Relaxed point defects in Sm2C3N6 (C2/m)

Each is one defect in a periodic cell, named by the atoms that it adds and removes. Nearby atoms may have rearranged, and its site needn't be the most stable one. Unless it was free, the lattice is the bulk crystal's, which may come from another functional.

P in place of one C atom (C17N36PSm12, charge +1), loosely relaxed in r2SCAN:
66
Lattice="6.7476 -5.8434 5.2512 6.7476 5.8434 5.2512 -1.1218 0 10.5044" pbc="T T T"
N 0.102 -0.003 1.213
Sm 1.747 -0.004 3.013
N 4.21 -0.002 3.359
P 5.151 0 4.614
C -0.548 -0.001 5.233
C 6.639 -1.847 5.386
C 6.637 1.844 5.386
C 1.922 -1.938 5.753
C 1.922 1.944 5.752
N 4.396 -3.87 5.955
N 4.398 3.87 5.954
N 4.722 0.002 6.108
N 6.904 -2.198 6.493
N -0.542 -0.004 6.461
N 6.904 2.194 6.493
N 2.039 -1.947 6.99
N 2.039 1.954 6.989
Sm 4.526 -1.904 7.506
Sm 4.526 1.907 7.514
Sm 1.019 -0.001 8.236
Sm 8.44 -1.964 8.344
Sm 8.441 1.966 8.342
N 3.493 0.001 8.716
N 10.942 -1.973 8.756
N 10.943 1.974 8.757
N 6.157 -1.893 9.329
N 6.156 1.899 9.329
N 8.59 -3.902 9.793
N 8.63 0.002 9.796
N 8.589 3.905 9.794
C 3.672 0 9.942
C 11.065 -1.973 9.995
C 11.065 1.973 9.997
C -1.112 0.002 10.496
C 6.187 -1.921 10.554
C 6.187 1.923 10.555
C 8.706 0.001 11.005
N 3.811 0 11.143
N 3.781 -3.933 11.182
N 3.78 3.93 11.181
N 6.213 -1.947 11.788
N 6.215 1.945 11.789
N 1.45 -1.979 12.176
N 8.831 0.001 12.239
N 1.449 1.98 12.178
Sm 3.891 -1.93 12.642
Sm 3.892 1.931 12.644
Sm 11.365 0 12.736
Sm 7.897 -1.918 13.473
Sm 7.906 1.922 13.469
N 10.336 -1.919 13.985
N 10.337 1.921 13.986
N 12.945 0.003 14.511
N 5.133 -1.377 14.779
N 5.128 1.377 14.779
N 7.824 -3.806 15.003
N 7.922 0.003 15.042
N 7.821 3.811 15.001
C 10.453 -1.912 15.223
C 10.455 1.911 15.224
C 7.997 -3.838 16.207
C 7.996 3.842 16.205
C 8.029 0.003 16.256
N 8.15 0.002 17.489
Sm 10.72 0 17.986
N 12.296 0.006 19.773

P in place of one C atom (C17N36PSm12, atomic moments summing to 0.6 μB), loosely relaxed in r2SCAN:
66
Lattice="6.7476 -5.8434 5.2512 6.7476 5.8434 5.2512 -1.1218 0 10.5044" pbc="T T T"
N 0.021 0.01 1.208
Sm 1.617 0.027 2.959
N 4.097 0.063 3.346
P 4.382 -0.502 4.754
C 6.779 -2.009 5.276
C 6.743 1.961 5.277
C 1.888 -1.93 5.772
C 1.906 1.952 5.758
N 4.362 -3.891 5.973
N 4.375 3.901 5.977
N 4.462 0.044 6.171
N 6.821 -2.049 6.495
N -0.521 0.009 6.464
N 6.798 1.984 6.5
N 2.02 -1.957 7.003
N 2.041 1.962 6.993
Sm 4.55 1.986 7.545
Sm 4.553 -1.963 7.563
Sm 8.417 -1.939 8.29
Sm 1.081 0.009 8.254
Sm 8.399 1.962 8.27
N 10.909 -1.932 8.782
N 3.565 0.003 8.791
N 10.905 1.949 8.776
N 6.167 -1.93 9.301
N 6.166 1.985 9.306
N 8.555 -3.901 9.8
N 8.556 0.02 9.812
N 8.573 3.954 9.808
C 11.038 -1.939 10.018
C 3.744 0.004 10.018
C 11.03 1.949 10.013
C 6.183 -5.828 10.49
C 6.206 -1.952 10.526
C 6.2 1.978 10.531
C 1.323 -1.947 11.001
C 8.638 0.014 11.022
C 1.333 1.969 11
N 3.805 -3.912 11.221
N 3.893 0.004 11.221
N 3.811 3.915 11.227
N 6.24 -1.976 11.749
N 6.232 1.973 11.755
N 1.461 -1.958 12.235
N 1.466 1.982 12.233
N 8.765 0.009 12.258
Sm 3.978 -1.965 12.705
Sm 11.283 0.003 12.744
Sm 3.98 1.976 12.754
Sm 7.843 -1.941 13.516
Sm 7.813 1.949 13.538
N 10.327 -1.913 14.036
N 10.32 1.93 14.03
N 12.887 0.02 14.515
N 5.578 -1.93 14.552
N 5.567 1.932 14.555
N 7.984 -3.886 15.041
N 7.98 3.909 15.042
N 7.977 0.002 15.069
C 10.464 -1.919 15.27
C 10.458 1.928 15.262
C 5.619 -5.831 15.739
C 8.068 0.006 16.278
N 8.203 0.01 17.514
Sm 10.73 0 18.011
N 12.34 0.016 19.766
